Relaxed structures: R-3m Ti8C5(0001) on R-3m B6P(0001)

1 cell of Ti8C5(0001) on 1 of B6P(0001), with [2-1-10] along [11-20]; the film is strained by −2.4% and −2.4% in the plane and +1.3% along its normal. The learned potential PET-MAD placed the film on the substrate, for up to three pairs of terminations. DFT then relaxed up to 6 Å on each side of the interface, with the rest of the substrate held and the rest of the film rigid, and the same atoms of each slab alone.

The interface (60 B, 15 C, 10 P and 24 Ti atoms), relaxed in r2SCAN+rVV10:
109
Lattice="5.9723 0 0 -2.9861 5.1722 0 0 0 48" pbc="T T F"
B 0 0.937 7.282
B -2.175 4.709 7.275
B 2.179 4.708 7.279
P 2.985 1.721 7.435
B 1.473 0.852 8.177
B 4.499 0.851 8.179
B 2.989 3.469 8.172
B -0.001 1.648 8.839
B -1.56 4.348 8.831
B 1.56 4.348 8.833
P 0 3.45 9.383
B 0.932 0.535 9.872
B 5.039 0.537 9.873
B 2.987 4.093 9.868
B 2.04 1.177 11.036
B 3.93 1.177 11.035
B 2.985 2.813 11.034
P 0 3.447 11.611
B 2.986 0.114 12.082
B 1.591 2.529 12.082
B 4.381 2.529 12.082
B 1.591 0.919 12.755
B 4.381 0.919 12.755
B 2.986 3.335 12.755
P 0 0 13.268
B 2.986 0.641 13.806
B 2.049 2.265 13.806
B 3.924 2.265 13.806
B -0.938 2.907 14.968
B 0.938 2.907 14.968
B 0 4.531 14.968
P 0 0 15.507
B 0 1.837 16.02
B -1.395 4.253 16.02
B 1.395 4.253 16.02
B -1.395 2.643 16.693
B 1.395 2.643 16.693
B 0 5.059 16.693
P 2.986 1.724 17.206
B 0 2.365 17.744
B -0.937 3.989 17.744
B 0.937 3.989 17.744
B 0 1.083 18.906
B -2.049 4.631 18.906
B 2.049 4.631 18.906
P 2.986 1.724 19.444
B 1.395 0.805 19.958
B 4.577 0.805 19.958
B 2.986 3.562 19.958
B 0 1.611 20.631
B -1.591 4.367 20.631
B 1.591 4.367 20.631
P 0 3.448 21.128
B 0.936 0.54 21.685
B 5.035 0.541 21.685
B 2.986 4.09 21.685
B 3.922 1.182 22.85
B 2.986 2.805 22.849
B 2.049 1.182 22.85
P 0 3.446 23.358
B 2.986 0.097 23.896
B 1.578 2.535 23.896
B 4.393 2.535 23.896
B 1.572 0.906 24.583
B 4.4 0.906 24.583
B 2.986 3.356 24.583
P 2.985 5.171 25.207
B 2.986 0.621 25.572
B 2.033 2.273 25.573
B 3.939 2.273 25.572
Ti 0 3.446 27.23
Ti 1.495 0.863 27.336
Ti 4.477 0.861 27.335
Ti 2.985 3.443 27.336
C 0 1.733 28.455
C 2.986 1.722 28.53
C -1.485 4.303 28.456
C 1.483 4.303 28.455
Ti 2.985 5.171 29.624
Ti -1.45 2.608 29.668
Ti 1.451 2.609 29.67
Ti -0.001 5.121 29.668
C -0.001 3.447 30.977
Ti 2.984 1.723 32.309
Ti 0.006 1.763 32.284
Ti -1.468 4.285 32.284
Ti 1.455 4.295 32.283
C 1.491 2.584 33.483
C 4.477 2.586 33.481
C -0.002 5.17 33.483
C 2.983 5.172 33.483
Ti 1.529 0.873 34.681
Ti 4.446 0.89 34.681
Ti -0.002 3.447 34.656
Ti 2.977 3.408 34.681
C 2.983 1.723 35.982
Ti 2.984 0.039 37.281
Ti 5.966 0.003 37.276
Ti 1.516 2.57 37.279
Ti 4.442 2.571 37.28
C 1.497 0.868 38.477
C 4.464 0.869 38.481
C -0.004 3.449 38.513
C 2.98 3.438 38.478
Ti 2.977 1.726 39.64
Ti -0.005 1.652 39.669
Ti -1.561 4.347 39.667
Ti 1.552 4.347 39.669
C 2.985 5.171 40.827

The strained slab of R-3m Ti8C5(0001) alone (15 C and 24 Ti atoms), relaxed in r2SCAN+rVV10:
39
Lattice="5.9723 0 0 -2.9861 5.1722 0 0 0 26.88" pbc="T T F"
Ti 1.517 0.862 6.716
Ti 4.466 0.86 6.716
Ti 0.005 3.436 6.689
Ti 2.991 3.413 6.716
C 0.005 1.707 7.83
C -1.495 4.302 7.83
C 1.502 4.301 7.83
C 2.989 1.712 7.875
Ti 2.989 5.161 9.02
Ti -1.455 2.592 9.068
Ti 1.464 2.594 9.068
Ti 0.004 5.121 9.067
C 0.001 3.437 10.364
Ti 2.987 1.713 11.69
Ti 0.009 1.754 11.665
Ti -1.464 4.275 11.665
Ti 1.458 4.285 11.664
C 1.494 2.575 12.864
C 4.48 2.576 12.862
C 0.002 5.161 12.864
C 2.987 5.162 12.864
Ti 0.001 3.438 14.037
Ti 1.533 0.863 14.062
Ti 4.45 0.88 14.062
Ti 2.98 3.398 14.062
C 2.987 1.713 15.363
Ti 2.987 0.03 16.662
Ti 1.519 2.56 16.66
Ti 4.446 2.561 16.661
Ti 2.984 5.165 16.657
C 1.501 0.858 17.858
C 4.468 0.86 17.862
C -0.001 3.439 17.895
C 2.983 3.428 17.858
Ti 2.981 1.717 19.021
Ti -1.558 4.337 19.048
Ti 1.555 4.338 19.05
Ti -0.002 1.642 19.05
C 2.989 5.161 20.208

The interface (60 B, 15 C, 10 P and 24 Ti atoms), relaxed in r2SCAN+rVV10:
109
Lattice="5.9723 0 0 -2.9861 5.1722 0 0 0 46.08" pbc="T T F"
B 0 0.937 6.791
B -2.175 4.709 6.783
B 2.179 4.708 6.787
P 2.985 1.721 6.943
B 1.473 0.852 7.685
B 4.499 0.851 7.687
B 2.989 3.469 7.68
B -0.001 1.648 8.347
B -1.56 4.348 8.34
B 1.56 4.348 8.341
P 0 3.45 8.892
B 0.932 0.535 9.38
B 5.039 0.537 9.381
B 2.987 4.093 9.377
B 2.04 1.177 10.544
B 3.93 1.177 10.544
B 2.985 2.813 10.542
P 0 3.447 11.119
B 2.986 0.114 11.591
B 1.591 2.529 11.591
B 4.381 2.529 11.591
B 1.591 0.919 12.263
B 4.381 0.919 12.263
B 2.986 3.335 12.263
P 0 0 12.777
B 2.986 0.641 13.315
B 2.049 2.265 13.315
B 3.924 2.265 13.315
B -0.938 2.907 14.477
B 0.938 2.907 14.477
B 0 4.531 14.477
P 0 0 15.015
B 0 1.837 15.528
B -1.395 4.253 15.528
B 1.395 4.253 15.528
B -1.395 2.643 16.201
B 1.395 2.643 16.201
B 0 5.059 16.201
P 2.986 1.724 16.715
B 0 2.365 17.253
B -0.937 3.989 17.253
B 0.937 3.989 17.253
B 0 1.083 18.415
B -2.049 4.631 18.415
B 2.049 4.631 18.415
P 2.986 1.724 18.953
B 1.395 0.805 19.466
B 4.577 0.805 19.466
B 2.986 3.562 19.466
B 0 1.611 20.139
B -1.591 4.367 20.139
B 1.591 4.367 20.139
P 0.004 3.451 20.65
B 0.927 0.535 21.212
B 5.027 0.536 21.183
B 2.977 4.085 21.183
B 3.907 1.172 22.339
B 2.968 2.797 22.339
B 2.04 1.177 22.397
P 0.013 3.455 22.893
B 4.391 2.534 23.325
B 3.006 0.106 23.45
B 1.596 2.55 23.451
B 4.442 0.902 24.034
B 3.003 3.395 24.034
B 1.63 0.941 24.168
P 0.054 0.031 24.713
B 3.95 2.28 24.983
B 3.1 0.686 25.149
B 2.145 2.341 25.149
C -1 2.869 25.909
Ti 4.84 1.095 26.995
Ti 0.349 3.65 26.98
Ti 3.37 3.642 26.993
Ti 1.856 1.072 27.066
C 0.354 1.947 28.224
C 3.351 1.934 28.206
C -1.123 4.505 28.223
C 1.884 4.535 28.251
Ti 0.402 0.232 29.411
Ti 3.317 0.23 29.409
Ti -1.13 2.796 29.394
Ti 1.858 2.756 29.411
C 1.858 1.073 30.713
Ti 0.393 1.91 32.023
Ti 3.316 1.92 32.022
Ti 1.859 4.52 32.048
Ti -1.119 4.561 32.023
C 0.366 0.211 33.221
C 3.352 0.21 33.222
C -1.128 2.797 33.222
C 1.859 2.796 33.222
Ti 4.838 1.033 34.42
Ti 1.859 1.072 34.395
Ti 0.405 3.67 34.42
Ti 3.321 3.687 34.42
C 1.858 4.521 35.715
Ti 0.316 0.191 37.014
Ti 3.389 0.19 37.012
Ti 1.857 2.851 37.014
Ti -1.132 2.801 37.07
C 1.854 1.075 38.207
C 4.839 1.077 38.241
C 0.359 3.66 38.24
C 3.349 3.66 38.242
Ti 0.376 1.927 39.372
Ti 3.329 1.927 39.372
Ti -1.132 4.541 39.371
Ti 1.854 4.522 39.414

The strained slab of R-3m Ti8C5(0001) alone (15 C and 24 Ti atoms), relaxed in r2SCAN+rVV10:
39
Lattice="5.9723 0 0 -2.9861 5.1722 0 0 0 26.88" pbc="T T F"
C -1.126 2.766 6.695
Ti 1.858 1.044 7.825
Ti 4.846 1.1 7.818
Ti 0.317 3.6 7.818
Ti 3.403 3.6 7.817
C 0.371 1.902 9.009
C 3.348 1.902 9.009
C -1.126 4.496 9.009
C 1.86 4.491 8.99
Ti 0.392 0.194 10.206
Ti 3.329 0.195 10.204
Ti 1.859 2.738 10.206
Ti -1.126 2.767 10.211
C 1.861 1.042 11.508
Ti 0.396 1.879 12.817
Ti 3.319 1.889 12.816
Ti -1.117 4.53 12.817
Ti 1.861 4.489 12.842
C 0.368 0.18 14.015
C 3.354 0.179 14.016
C -1.126 2.766 14.016
C 1.862 2.765 14.017
Ti 1.861 1.042 15.19
Ti 4.84 1.002 15.214
Ti 0.407 3.639 15.214
Ti 3.324 3.656 15.215
C 1.86 4.49 16.509
Ti 0.319 0.16 17.809
Ti 3.391 0.159 17.806
Ti 1.859 2.82 17.809
Ti -1.129 2.77 17.864
C 1.856 1.044 19.001
C 4.841 1.046 19.035
C 0.362 3.629 19.034
C 3.352 3.63 19.036
Ti 0.379 1.896 20.167
Ti 3.332 1.896 20.166
Ti -1.13 4.51 20.166
Ti 1.856 4.492 20.208
